Relaxed surfaces of Mn6Fe7 (R3m)

Miller indices refer to the conventional cell with roughly a = 4.7 Å, c = 25.8 Å. A slab's termination, or an adsorbate's site, needn't be the most stable one. Unless it was free, the lattice is the bulk crystal's, which may come from another functional.

A (0001) slab (14 Fe and 12 Mn atoms, net moment 0.5 μB), relaxed in r2SCAN with the first 11 atoms held:
26
Lattice="4.7099 0 0 -2.3549 4.0789 0 0 0 30.4157" pbc="T T F"
Fe 0 1.384 12.241
Fe -1.156 3.387 12.241
Fe 1.156 3.387 12.241
Mn 2.355 1.36 13.362
Mn 0 0 14.505
Mn 0 2.719 14.637
Mn 2.355 1.36 15.778
Fe 0 1.338 16.901
Fe -1.196 3.41 16.901
Fe 1.196 3.41 16.901
Fe 2.355 1.36 18.516
Mn 0 2.719 7.159
Fe 1.204 0.695 8.236
Fe 3.506 0.695 8.236
Fe 2.355 2.688 8.236
Fe 0 2.719 9.905
Mn 0 0 10.247
Mn 2.355 1.36 10.677
Mn 0 2.719 18.886
Mn 0 0 19.309
Fe 2.355 0.025 20.869
Fe 1.199 2.027 20.869
Fe 3.511 2.027 20.869
Mn 0 0 22.122
Mn 0 2.719 23.045
Mn 2.355 1.36 23.157

A (0001) slab (14 Fe and 12 Mn atoms, net moment 0.5 μB), relaxed in r2SCAN with the first 12 atoms held:
26
Lattice="4.7099 0 0 -2.3549 4.0789 0 0 0 29.9418" pbc="T T F"
Mn 2.355 1.36 11.767
Mn 0 0 11.9
Mn 0 2.719 13.041
Fe 1.196 0.691 14.163
Fe 3.513 0.691 14.163
Fe 2.355 2.697 14.163
Fe 0 2.719 15.778
Mn 0 0 16.155
Mn 2.355 1.36 16.554
Fe 0 1.384 18.141
Fe -1.156 3.387 18.141
Fe 1.156 3.387 18.141
Mn 2.355 1.36 7.289
Fe 0 0 7.438
Mn 0 2.719 7.96
Fe 1.169 0.675 9.488
Fe 3.541 0.675 9.488
Fe 2.355 2.729 9.488
Mn 0 2.719 10.638
Mn 2.355 1.36 19.263
Mn 0 0 20.413
Mn 0 2.719 20.5
Mn 2.355 1.36 21.701
Fe 0 1.366 22.753
Fe -1.172 3.396 22.753
Fe 1.172 3.396 22.753

A (10-11) slab (42 Fe and 36 Mn atoms), relaxed in r2SCAN with the first 26 atoms held:
78
Lattice="4.7099 0 0 0 17.4893 0 0 0 25.9921" pbc="T T F"
Mn 2.355 4.127 11.169
Mn 0 12.872 11.169
Fe 0 3.016 11.32
Fe 2.355 11.76 11.32
Mn 2.355 1.451 11.59
Mn 0 10.196 11.59
Mn 0 5.468 12.335
Mn 2.355 14.213 12.335
Fe 1.159 7.939 12.623
Fe 3.551 7.939 12.623
Fe 1.196 16.683 12.623
Fe 3.513 16.683 12.623
Mn 0 1.269 12.996
Mn 2.355 10.013 12.996
Fe 1.199 3.338 13.37
Fe 3.511 3.338 13.37
Fe 1.156 12.083 13.37
Fe 3.553 12.083 13.37
Mn 2.355 5.81 13.657
Mn 0 14.554 13.657
Fe 2.355 1.108 14.397
Fe 0 9.853 14.397
Fe 2.355 8.261 14.67
Fe 0 17.006 14.67
Mn 0 7.148 14.823
Mn 2.355 15.893 14.823
Fe 2.355 2.665 7.255
Mn 0 3.803 7.274
Fe 0 11.409 7.255
Mn 2.355 12.547 7.274
Mn 0 0.959 7.694
Mn 2.355 9.704 7.694
Mn 2.355 4.9 8.488
Mn 0 13.645 8.488
Fe 1.241 7.332 8.563
Fe 3.469 7.332 8.563
Fe 1.114 16.077 8.563
Fe 3.596 16.077 8.563
Mn 2.355 0.672 8.869
Mn 0 9.417 8.869
Fe 1.157 2.738 9.32
Fe 3.553 2.738 9.32
Fe 1.198 11.483 9.32
Fe 3.512 11.483 9.32
Mn 0 5.226 9.638
Mn 2.355 13.971 9.638
Fe 0 0.47 10.389
Fe 2.355 9.215 10.389
Fe 0 7.653 10.607
Fe 2.355 16.397 10.607
Mn 2.355 6.509 10.822
Mn 0 15.254 10.822
Mn 0 4.767 15.191
Mn 2.355 13.512 15.191
Fe 2.355 3.658 15.389
Fe 0 12.403 15.389
Mn 0 2.091 15.584
Mn 2.355 10.836 15.584
Mn 2.355 6.073 16.397
Mn 0 14.817 16.397
Fe 1.2 8.553 16.657
Fe 3.51 8.553 16.657
Fe 1.155 17.297 16.657
Fe 3.555 17.297 16.657
Mn 2.355 1.89 17.04
Mn 0 10.635 17.04
Fe 1.113 3.944 17.468
Fe 3.597 3.944 17.468
Mn 0 6.414 17.532
Fe 1.242 12.689 17.468
Fe 3.468 12.689 17.468
Mn 2.355 15.159 17.532
Fe 0 1.542 18.12
Fe 2.355 10.287 18.12
Fe 2.355 0.066 18.676
Fe 0 8.811 18.676
Mn 2.355 7.609 18.765
Mn 0 16.354 18.766

A (01-12) slab (42 Fe and 36 Mn atoms), relaxed in r2SCAN with the first 26 atoms held:
78
Lattice="4.7099 0 0 0 18.1124 0 0 0 24.6154" pbc="T T F"
Mn 0 2.548 11.031
Mn 0 11.604 11.031
Fe 1.196 4.915 11.052
Fe 3.513 4.915 11.052
Mn 2.355 7.396 11.131
Fe 1.196 13.971 11.052
Fe 3.513 13.971 11.052
Mn 2.355 16.452 11.131
Fe 0 8.917 11.585
Fe 0 17.974 11.585
Mn 2.355 0.923 11.945
Mn 2.355 9.979 11.945
Mn 0 6.607 12.308
Mn 0 15.663 12.308
Mn 2.355 3.228 12.67
Mn 2.355 12.284 12.67
Fe 0 4.293 13.028
Fe 0 13.349 13.028
Fe 2.355 5.84 13.492
Fe 2.355 14.896 13.492
Mn 0 1.606 13.585
Fe 1.199 8.294 13.565
Fe 3.511 8.294 13.565
Mn 0 10.662 13.585
Fe 1.199 17.35 13.565
Fe 3.511 17.35 13.565
Mn 2.355 3.761 7.248
Fe 1.107 6.106 7.21
Fe 3.603 6.106 7.21
Mn 2.355 12.817 7.248
Fe 1.107 15.163 7.21
Fe 3.603 15.163 7.21
Mn 0 8.573 7.383
Mn 0 17.629 7.383
Fe 2.355 1.131 7.653
Fe 2.355 10.187 7.653
Mn 0 2.169 8.039
Mn 0 11.226 8.039
Mn 2.355 7.85 8.344
Mn 2.355 16.907 8.344
Mn 0 4.432 8.848
Mn 0 13.488 8.848
Fe 2.355 5.534 9.137
Fe 2.355 14.59 9.137
Fe 1.155 0.469 9.642
Fe 3.555 0.469 9.642
Fe 0 7.072 9.631
Fe 1.155 9.525 9.642
Fe 3.555 9.525 9.642
Fe 0 16.128 9.631
Mn 2.355 2.828 9.725
Mn 2.355 11.884 9.725
Mn 2.355 1.334 14.911
Mn 2.355 10.391 14.911
Fe 1.155 3.682 14.963
Fe 3.555 3.682 14.963
Mn 0 6.198 14.956
Fe 1.155 12.738 14.963
Fe 3.555 12.738 14.963
Mn 0 15.254 14.956
Fe 2.355 7.697 15.501
Fe 2.355 16.753 15.501
Mn 0 8.762 15.796
Mn 0 17.818 15.796
Mn 2.355 5.381 16.204
Mn 2.355 14.437 16.204
Mn 0 2.002 16.597
Mn 0 11.058 16.597
Fe 2.355 3.112 16.964
Fe 2.355 12.168 16.964
Fe 0 4.66 17.106
Fe 0 13.716 17.106
Mn 2.355 0.398 17.389
Fe 1.105 7.032 17.435
Fe 3.605 7.032 17.435
Mn 2.355 9.454 17.389
Fe 1.105 16.088 17.435
Fe 3.605 16.088 17.435

A (20-25) slab (42 Fe and 36 Mn atoms, net moment 0.1 μB), relaxed in r2SCAN with the first 26 atoms held:
78
Lattice="4.7099 0 0 -2.3549 18.566 0 0 0 24.7819" pbc="T T F"
Fe 2.355 3.135 10.946
Mn 0 6.875 10.936
Mn 2.355 17.594 11.101
Fe 2.355 5.823 11.323
Mn 0 13.017 11.441
Fe -1.199 15.119 11.357
Fe 1.199 15.119 11.357
Fe -1.196 10.911 11.527
Fe 1.196 10.911 11.527
Fe 0 1.64 11.558
Mn 2.355 8.437 11.782
Mn 2.355 0.587 11.949
Mn 0 4.354 11.927
Fe 2.355 13.165 12.844
Mn 0 16.904 12.833
Mn 0 9.057 12.999
Fe 2.355 15.852 13.221
Mn 2.355 4.481 13.339
Fe 1.156 6.583 13.255
Fe 3.553 6.583 13.255
Fe 1.159 2.375 13.425
Fe 3.551 2.375 13.425
Fe 0 11.67 13.456
Mn 2.355 18.466 13.68
Mn 2.355 10.617 13.846
Mn 0 14.384 13.825
Mn 2.355 5.558 7.179
Fe 0 1.747 7.406
Fe 0 4.338 7.45
Mn 0 16.124 7.425
Fe 2.355 0.298 7.646
Mn 2.355 11.521 7.553
Fe -1.147 13.628 7.555
Fe 1.147 13.628 7.555
Fe -1.12 9.376 7.74
Fe 1.12 9.376 7.74
Mn 0 6.981 8.108
Mn 2.355 2.946 8.195
Mn 2.355 17.753 8.169
Fe 0 11.625 8.979
Mn 2.355 15.442 9.001
Mn 2.355 7.552 9.194
Fe 1.203 5.1 9.426
Fe 3.507 5.1 9.426
Fe 0 14.354 9.412
Fe 1.206 0.911 9.609
Fe 3.504 0.911 9.609
Mn 0 3.031 9.601
Fe 2.355 10.174 9.629
Mn 0 17.022 9.899
Mn 2.355 12.893 10.019
Mn 0 9.123 10.093
Mn 2.355 8.367 14.696
Fe 0 4.609 14.759
Mn 2.355 0.473 14.882
Fe 0 7.325 15.168
Mn 2.355 14.485 15.196
Fe -1.147 16.593 15.177
Fe 1.147 16.593 15.177
Fe -1.153 12.405 15.343
Fe 1.153 12.405 15.343
Fe 2.355 3.126 15.356
Mn 0 9.955 15.585
Mn 0 2.021 15.776
Mn 2.355 5.873 15.765
Fe 0 14.593 16.539
Mn 2.355 18.29 16.611
Mn 2.355 10.524 16.657
Fe 1.226 8.163 17.065
Fe 3.484 8.163 17.065
Fe 0 17.183 17.146
Fe 1.195 3.825 17.213
Fe 3.515 3.825 17.213
Mn 0 5.971 17.241
Fe 2.355 13.127 17.29
Mn 2.355 1.351 17.353
Mn 2.355 15.733 17.493
Mn 0 11.954 17.586
